Relaxed structures from a DFT study of Cr on Ga's site at the As core of the 90° Shockley partial in GaAs (F-43m)

They can include metastable forms and reference structures, such as a clean host or a free molecule. Learned potentials proposed many of the starting structures, and made any amorphous part.

The defect in the dipole's cell (As288CrGa287, charge -1, net moment 4 μB), relaxed in r2SCAN:
576
Lattice="19.6274 -19.6999 0.0151 21.968 19.6999 -0.0305 0 0 16.0337" pbc="T T T"
Ga 22.723 -15.999 0.008
As 22.625 -13.542 0.006
Ga 18.007 -12.704 0.008
As 10.985 -10.239 0.016
As 17.972 -10.244 0.006
Ga 20.291 -9.432 0.005
As 20.322 -6.974 0.006
As 27.196 -7 0.001
Ga 22.638 -6.154 0.003
Ga 29.501 -6.212 0.017
Ga 8.593 -6.113 0.015
As 29.546 -3.766 0.016
As 36.202 -3.777 -0.005
As 8.499 -3.657 0.015
As 22.756 -3.695 0.001
Ga 3.804 -2.867 0.013
Ga 18.189 -2.864 0.001
Ga 25.076 -2.868 -0.003
As 18.535 -0.42 0.001
Ga 1.1 0.415 0.022
As 28.245 2.815 -0.01
As 21.153 2.87 -0.001
As 35.458 2.854 -0.002
As 14.364 3.001 -0.008
Ga 23.491 3.7 0.001
Ga 16.647 3.753 0.002
As 30.622 6.096 0.027
As 16.714 6.189 0.008
As 23.593 6.157 0
Ga 19.009 6.993 0
Ga 25.928 6.963 0.008
Ga 32.949 6.973 -0.004
As 12.133 9.412 -0.009
As 19.023 9.44 0.005
As 25.953 9.428 -0.001
Ga 14.424 10.22 0.031
Ga 21.322 10.265 -0.005
Ga 28.278 10.258 0.009
As 21.277 12.72 -0.009
As 28.246 12.724 -0.008
Ga 16.673 13.481 -0.006
Ga 23.581 13.541 -0.013
As 23.467 15.997 -0.022
Ga 18.828 16.807 -0.019
As 3.442 -0.416 0.077
Ga 7.907 0.397 0.057
Ga 30.668 3.599 0.123
As 14.389 12.662 0.079
Ga 31.836 -2.956 0.207
Ga 13.889 0.62 0.27
As 32.305 -0.542 0.631
Ga 11.645 0.61 1.302
As 34.621 -0.577 1.716
Ga 12.177 -6.044 1.942
As 12.239 -3.563 1.851
Ga 24.332 0.416 1.937
As 10.974 2.932 1.895
Ga 8.706 7.01 1.945
As 16.981 -16.811 2.006
Ga 19.285 -15.986 2.013
As 19.17 -13.533 2.01
As 26.048 -13.508 1.988
Ga 14.497 -12.707 2.013
Ga 21.475 -12.72 2.009
As 21.434 -10.267 2.007
As 28.306 -10.26 1.99
As 14.481 -10.234 2.007
Ga 30.615 -9.504 2.005
Ga 9.82 -9.384 2.027
Ga 16.811 -9.417 2.013
Ga 23.735 -9.446 2.008
As 30.597 -7.078 2.015
As 16.844 -6.952 2.018
As 23.753 -7 2.007
As 9.828 -6.892 2.014
Ga 26.055 -6.204 2.004
Ga 19.179 -6.146 2.012
As 26.121 -3.762 2.001
As 5.021 -3.671 2.025
As 19.303 -3.687 2.018
Ga 28.411 -2.994 2.015
Ga 35.05 -2.989 1.998
Ga 21.64 -2.857 2.004
Ga 14.683 -2.804 1.979
As 28.859 -0.614 1.981
As 21.972 -0.411 1.987
Ga 17.503 0.414 2.032
Ga 39.256 0.433 1.97
As 4.24 2.871 1.997
As 17.724 2.871 2.005
As 24.661 2.863 1.99
Ga 27.051 3.64 2.002
Ga 20.029 3.698 2.005
Ga 34.189 3.658 2
Ga 6.494 3.751 1.959
Ga 13.217 3.82 1.969
As 27.108 6.119 2.002
As 34.141 6.137 1.99
As 13.274 6.239 2.002
As 20.134 6.154 2.004
Ga 29.456 6.935 2.037
Ga 15.577 6.99 2.011
Ga 22.445 6.983 2.004
As 15.579 9.426 2.026
As 22.475 9.443 2.001
As 29.469 9.427 2.011
Ga 17.868 10.248 2.008
Ga 24.792 10.266 2.001
As 17.823 12.696 2.006
As 24.76 12.728 1.994
Ga 20.108 13.528 1.995
Ga 27.078 13.568 1.999
As 19.992 15.982 1.982
Ga 22.273 16.817 1.978
As 21.945 19.274 1.983
Ga 32.866 -6.251 2.117
Ga 7.341 -2.791 2.062
As 15.212 -0.396 2.06
Ga 4.645 0.422 2.064
As 31.875 2.759 2.114
As 7.029 -0.338 2.202
As 32.797 -3.814 2.251
Cr 31.065 0.411 2.51
As 11.757 -0.359 3.632
Ga 11.19 -2.747 3.912
As 38.045 -0.42 3.908
Ga 27.682 0.344 3.885
Ga 35.644 0.428 3.854
Ga 9.862 3.8 3.924
As 9.85 6.232 3.942
As 20.44 -16.824 4.015
Ga 22.732 -15.997 4.019
As 15.683 -13.535 4.012
As 22.62 -13.547 4.014
Ga 18.003 -12.716 4.014
Ga 24.911 -12.726 4.008
As 10.985 -10.251 4.025
As 17.973 -10.256 4.012
As 24.865 -10.281 4.009
Ga 27.16 -9.482 4.001
Ga 13.307 -9.377 4.004
Ga 20.29 -9.441 4.012
As 27.155 -7.052 4.011
As 20.323 -6.984 4.012
As 13.323 -6.889 3.983
Ga 29.464 -6.329 4.024
Ga 22.635 -6.158 4.01
Ga 15.68 -6.103 4.021
Ga 8.672 -5.999 4.025
As 29.439 -3.922 4.017
As 22.749 -3.704 4.007
As 36.208 -3.746 4.013
As 15.776 -3.637 4.03
As 8.697 -3.491 4.029
Ga 3.778 -2.878 4.016
Ga 25.063 -2.882 4.002
Ga 18.159 -2.845 4.019
As 3.438 -0.423 4.015
As 25.353 -0.434 3.971
Ga 1.119 0.419 3.991
Ga 14.056 0.398 4.047
Ga 20.874 0.42 4.024
As 28.208 2.782 4.011
As 14.29 2.871 3.957
As 21.166 2.871 4.005
As 35.425 2.879 3.985
As 7.577 2.997 3.988
Ga 16.586 3.686 4.003
Ga 23.505 3.694 3.994
Ga 37.757 3.703 3.978
As 16.685 6.142 4.012
As 23.607 6.159 4
Ga 12.14 7.018 4.004
Ga 18.985 6.963 4.006
Ga 25.942 6.975 3.998
Ga 32.948 6.956 4.002
As 12.129 9.444 4.011
As 19.011 9.417 4.006
As 25.976 9.449 3.999
Ga 14.433 10.211 4.034
Ga 21.31 10.25 4.004
Ga 28.306 10.297 4.006
As 21.267 12.707 3.998
As 28.306 12.784 3.997
Ga 16.672 13.502 4.012
Ga 23.569 13.53 3.994
As 23.449 15.985 3.984
Ga 18.827 16.83 3.973
As 18.524 -0.403 4.077
Ga 30.656 3.571 4.078
As 30.616 6.079 4.061
As 14.407 12.642 4.07
Ga 31.615 -2.955 4.275
Ga 8.07 0.607 4.288
As 31.041 -0.573 4.857
Ga 10.309 0.599 5.326
As 28.77 -0.656 5.829
As 34.743 -0.469 5.917
Ga 39.235 0.42 5.918
As 10.945 2.922 5.905
As 16.964 -16.821 6.014
Ga 19.274 -15.998 6.019
As 19.163 -13.541 6.021
As 26.046 -13.507 6.025
Ga 14.511 -12.697 6.015
Ga 21.47 -12.726 6.02
As 21.429 -10.271 6.019
As 28.309 -10.265 6.004
As 14.486 -10.229 6.004
Ga 23.73 -9.451 6.012
Ga 30.611 -9.487 6.034
Ga 9.819 -9.388 6.027
Ga 16.816 -9.42 6.014
As 30.602 -7.061 6.045
As 16.852 -6.961 6.01
As 23.745 -7.004 6.016
As 9.826 -6.897 6.028
Ga 19.184 -6.151 6.014
Ga 26.048 -6.217 6.015
Ga 12.173 -6.047 6.007
As 26.098 -3.777 6.02
As 4.995 -3.701 6.012
As 19.311 -3.695 6.011
As 12.226 -3.56 6.005
Ga 28.393 -3.057 6.008
Ga 21.646 -2.865 6.013
Ga 35.06 -2.929 6.01
Ga 7.302 -2.811 6.012
As 21.988 -0.42 6.019
Ga 24.311 0.428 5.993
As 4.236 2.875 6.011
As 17.703 2.868 6.013
As 24.644 2.873 6.003
Ga 13.236 3.713 5.971
Ga 20.023 3.687 6.005
Ga 27.017 3.669 5.98
Ga 34.24 3.692 6.032
Ga 6.501 3.753 6.018
As 20.129 6.147 6.009
As 27.094 6.139 6.007
As 13.261 6.163 5.991
As 34.159 6.158 6.006
Ga 8.711 6.998 5.964
Ga 15.557 6.965 6.016
Ga 22.444 6.972 6.003
Ga 29.437 6.961 6.033
As 15.571 9.408 6.034
As 22.472 9.431 6.005
As 29.462 9.444 6.017
Ga 17.866 10.229 6.008
Ga 24.789 10.251 6.002
As 17.829 12.676 6.002
As 24.75 12.711 5.996
Ga 20.109 13.532 5.998
Ga 27.065 13.545 5.994
As 19.992 15.991 5.98
Ga 22.276 16.825 5.985
As 21.965 19.285 5.96
Ga 32.891 -6.276 6.09
Ga 14.638 -2.777 6.057
As 6.748 -0.401 6.092
Ga 4.467 0.412 6.052
Ga 17.327 0.422 6.073
As 32.848 -3.845 6.162
As 14.933 -0.328 6.198
As 31.926 2.819 6.153
Ga 32.505 0.418 6.498
As 10.197 -0.386 7.637
Ga 10.811 -2.772 7.912
Ga 27.867 0.402 7.92
Ga 35.914 0.388 7.868
Ga 9.877 3.768 7.925
As 20.435 -16.826 8.024
Ga 22.725 -15.999 8.025
As 15.682 -13.529 8.024
As 22.626 -13.541 8.023
Ga 18.002 -12.71 8.026
Ga 24.908 -12.682 8.017
As 10.981 -10.249 8.036
As 17.969 -10.249 8.024
As 24.879 -10.24 8.018
Ga 13.313 -9.412 8.013
Ga 20.288 -9.435 8.023
Ga 27.183 -9.441 8.008
As 20.319 -6.976 8.025
As 27.199 -6.995 8.02
As 13.352 -6.939 7.989
Ga 22.636 -6.155 8.023
Ga 29.505 -6.208 8.042
Ga 8.592 -6.113 8.032
Ga 15.701 -6.136 8.017
As 29.56 -3.755 8.04
As 36.216 -3.789 7.996
As 8.499 -3.657 8.032
As 15.828 -3.68 8.013
As 22.752 -3.695 8.024
Ga 3.804 -2.868 8.027
Ga 18.187 -2.865 8.02
Ga 25.071 -2.868 8.019
As 18.535 -0.421 8.019
As 25.481 -0.425 7.955
As 38.216 -0.435 7.959
Ga 1.102 0.414 8.031
Ga 20.858 0.422 8.003
As 28.193 2.843 7.988
As 35.45 2.828 8.014
As 7.633 2.877 7.998
As 21.155 2.87 8.013
As 14.366 3.001 8.008
Ga 23.492 3.7 8.007
Ga 37.758 3.711 8.001
Ga 16.648 3.754 8.017
As 30.605 6.104 8.043
As 9.844 6.202 7.962
As 16.714 6.19 8.021
As 23.593 6.157 8.013
Ga 12.142 6.977 7.994
Ga 19.01 6.993 8.014
Ga 25.927 6.962 8.013
Ga 32.942 6.959 8.011
As 12.135 9.406 8.006
As 19.023 9.441 8.017
As 25.952 9.427 8.012
Ga 14.429 10.209 8.041
Ga 21.322 10.263 8.009
Ga 28.276 10.257 8.021
As 21.276 12.719 8.003
As 28.245 12.723 8.008
Ga 16.682 13.47 8.004
Ga 23.58 13.54 8.002
As 23.466 15.996 7.99
Ga 18.838 16.801 7.991
As 3.444 -0.417 8.091
Ga 7.906 0.397 8.074
Ga 30.597 3.615 8.09
As 14.399 12.648 8.081
Ga 31.871 -3.014 8.231
Ga 13.89 0.619 8.286
As 32.438 -0.631 8.767
Ga 11.645 0.609 9.318
As 34.735 -0.616 9.765
As 12.238 -3.564 9.868
As 10.975 2.931 9.911
As 16.987 -16.815 10.023
Ga 19.29 -15.985 10.029
As 19.173 -13.532 10.027
As 26.048 -13.51 10.005
Ga 14.473 -12.743 10.03
Ga 21.478 -12.715 10.025
As 14.466 -10.259 10.024
As 21.44 -10.26 10.024
As 28.307 -10.263 10.007
Ga 30.617 -9.514 10.021
Ga 9.818 -9.385 10.043
Ga 16.8 -9.431 10.03
Ga 23.742 -9.435 10.024
As 30.606 -7.089 10.03
As 16.837 -6.963 10.036
As 23.767 -6.983 10.024
As 9.826 -6.893 10.031
Ga 19.174 -6.151 10.03
Ga 26.072 -6.177 10.02
Ga 12.176 -6.046 9.958
As 5.018 -3.672 10.041
As 19.299 -3.691 10.037
As 26.161 -3.722 10.019
Ga 35.104 -3.036 10.025
Ga 21.635 -2.858 10.024
Ga 28.467 -2.939 10.036
Ga 14.682 -2.805 9.996
As 28.779 -0.481 9.977
As 21.965 -0.41 10.01
Ga 24.319 0.422 9.962
Ga 39.273 0.431 9.978
As 4.241 2.87 10.014
As 17.726 2.873 10.022
As 24.646 2.869 10.009
Ga 34.157 3.571 10.019
Ga 20.033 3.699 10.022
Ga 27.024 3.662 10.018
Ga 6.495 3.75 9.976
Ga 13.218 3.819 9.986
As 27.096 6.133 10.019
As 34.104 6.075 10.007
As 13.275 6.237 10.019
As 20.135 6.155 10.02
Ga 8.707 7.007 9.962
Ga 15.579 6.988 10.028
Ga 22.446 6.982 10.02
As 15.581 9.423 10.043
As 22.474 9.442 10.017
As 29.464 9.433 10.028
Ga 17.871 10.243 10.024
Ga 24.792 10.262 10.017
As 17.827 12.69 10.021
As 24.759 12.726 10.011
Ga 20.113 13.524 10.011
Ga 27.076 13.567 10.016
As 19.997 15.977 9.996
Ga 22.278 16.814 9.994
As 21.958 19.272 9.995
Ga 32.889 -6.303 10.132
Ga 7.339 -2.792 10.079
As 15.213 -0.396 10.077
Ga 4.643 0.421 10.08
Ga 17.504 0.415 10.05
As 31.71 2.771 10.147
Ga 29.443 6.945 10.053
As 7.027 -0.339 10.219
As 32.852 -3.876 10.254
Ga 31.025 0.394 10.469
As 11.756 -0.359 11.648
Ga 11.188 -2.747 11.928
As 38.089 -0.427 11.925
Ga 27.656 0.394 11.943
Ga 35.714 0.418 11.884
Ga 9.862 3.798 11.941
As 20.443 -16.825 12.031
Ga 22.734 -15.997 12.036
As 15.681 -13.538 12.028
As 22.621 -13.546 12.03
Ga 18.003 -12.716 12.029
Ga 24.912 -12.725 12.024
As 10.983 -10.257 12.04
As 17.973 -10.257 12.029
As 24.866 -10.279 12.025
Ga 27.161 -9.482 12.016
Ga 13.305 -9.383 12.02
Ga 20.291 -9.44 12.028
As 20.326 -6.982 12.028
As 27.156 -7.05 12.025
As 13.321 -6.893 11.998
Ga 29.466 -6.338 12.031
Ga 22.639 -6.154 12.026
Ga 15.678 -6.105 12.037
Ga 8.67 -5.998 12.042
As 29.455 -3.926 12.023
As 36.232 -3.768 12.05
As 22.756 -3.699 12.023
As 15.774 -3.639 12.047
As 8.695 -3.49 12.046
Ga 3.777 -2.88 12.034
Ga 25.072 -2.877 12.02
Ga 18.156 -2.845 12.037
As 3.438 -0.424 12.033
As 25.35 -0.425 11.999
Ga 1.119 0.419 12.011
Ga 20.873 0.421 12.048
As 28.164 2.821 12.047
As 14.291 2.872 11.974
As 21.166 2.873 12.025
As 35.426 2.861 12.003
As 7.577 2.996 12.005
Ga 16.587 3.687 12.02
Ga 23.505 3.697 12.022
Ga 37.759 3.703 11.989
As 16.685 6.143 12.031
As 9.85 6.229 11.959
As 23.605 6.16 12.022
Ga 32.945 6.948 12.021
Ga 12.141 7.013 12.02
Ga 18.986 6.963 12.024
Ga 25.94 6.974 12.027
As 12.132 9.438 12.028
As 19.011 9.417 12.026
As 25.975 9.449 12.02
Ga 21.31 10.249 12.022
Ga 28.304 10.299 12.026
As 21.267 12.706 12.017
As 28.305 12.785 12.014
Ga 16.685 13.484 12.036
Ga 23.57 13.529 12.012
As 23.448 15.984 12.003
Ga 18.846 16.819 11.995
As 18.523 -0.403 12.096
Ga 14.055 0.398 12.064
Ga 30.585 3.615 12.147
As 30.602 6.101 12.084
Ga 14.439 10.198 12.057
As 14.419 12.626 12.099
Ga 31.666 -3.05 12.255
Ga 8.069 0.606 12.305
As 31.148 -0.646 12.764
Ga 10.308 0.598 13.343
As 28.863 -0.63 13.802
As 34.795 -0.47 13.92
As 10.945 2.921 13.922
As 16.966 -16.82 14.027
Ga 19.276 -15.996 14.033
As 19.165 -13.539 14.036
As 26.046 -13.508 14.042
Ga 14.514 -12.695 14.033
Ga 21.472 -12.724 14.035
As 21.432 -10.268 14.034
As 28.31 -10.265 14.019
As 14.487 -10.227 14.02
Ga 30.612 -9.488 14.047
Ga 9.819 -9.387 14.043
Ga 16.818 -9.419 14.031
Ga 23.734 -9.446 14.027
As 16.853 -6.959 14.026
As 23.753 -6.997 14.031
As 9.826 -6.896 14.042
Ga 26.057 -6.206 14.03
Ga 19.186 -6.149 14.03
Ga 12.173 -6.046 14.022
As 26.122 -3.761 14.03
As 4.995 -3.7 14.03
As 19.312 -3.694 14.026
As 12.225 -3.56 14.021
Ga 28.423 -3.035 14.011
Ga 21.648 -2.864 14.028
Ga 35.065 -2.934 14.031
Ga 7.301 -2.811 14.029
As 21.993 -0.418 14.04
Ga 24.319 0.429 14.032
Ga 39.241 0.421 13.95
As 4.235 2.875 14.029
As 17.702 2.868 14.031
As 24.643 2.875 14.035
Ga 13.236 3.713 13.988
Ga 20.022 3.688 14.025
Ga 27.016 3.669 14.049
Ga 34.244 3.697 14.045
Ga 6.5 3.752 14.034
As 20.129 6.148 14.028
As 27.094 6.139 14.039
As 13.26 6.162 14.01
As 34.162 6.162 14.022
Ga 8.711 6.998 13.98
Ga 15.557 6.964 14.037
Ga 22.443 6.973 14.025
As 22.472 9.432 14.025
As 29.461 9.447 14.038
Ga 17.867 10.226 14.032
Ga 24.788 10.251 14.023
As 17.831 12.673 14.033
As 24.75 12.712 14.016
Ga 20.11 13.531 14.02
Ga 27.065 13.545 14.013
As 19.994 15.99 14.01
Ga 22.278 16.824 14.007
As 21.968 19.285 13.984
As 30.603 -7.062 14.056
Ga 32.894 -6.278 14.112
Ga 14.637 -2.776 14.073
As 6.747 -0.401 14.111
Ga 4.466 0.411 14.071
Ga 17.324 0.423 14.091
As 31.925 2.829 14.146
Ga 29.435 6.966 14.07
As 15.572 9.407 14.061
As 32.851 -3.846 14.198
As 14.931 -0.327 14.215
Ga 32.566 0.442 14.415
As 10.197 -0.386 15.654
Ga 10.811 -2.772 15.929
Ga 35.896 0.407 15.907
Ga 9.876 3.77 15.942
As 20.432 -16.826 16.042
As 15.689 -13.52 16.04
Ga 24.907 -12.684 16.033
As 24.877 -10.242 16.034
Ga 13.318 -9.405 16.028
Ga 27.181 -9.444 16.022
As 13.355 -6.933 16.005
Ga 15.703 -6.132 16.033
As 15.829 -3.678 16.028
As 25.52 -0.432 15.97
As 38.199 -0.429 15.985
Ga 20.857 0.421 16.021
Ga 27.947 0.359 15.997
As 7.633 2.878 16.015
Ga 37.763 3.72 16.011
As 9.844 6.203 15.979
Ga 12.141 6.981 16.011
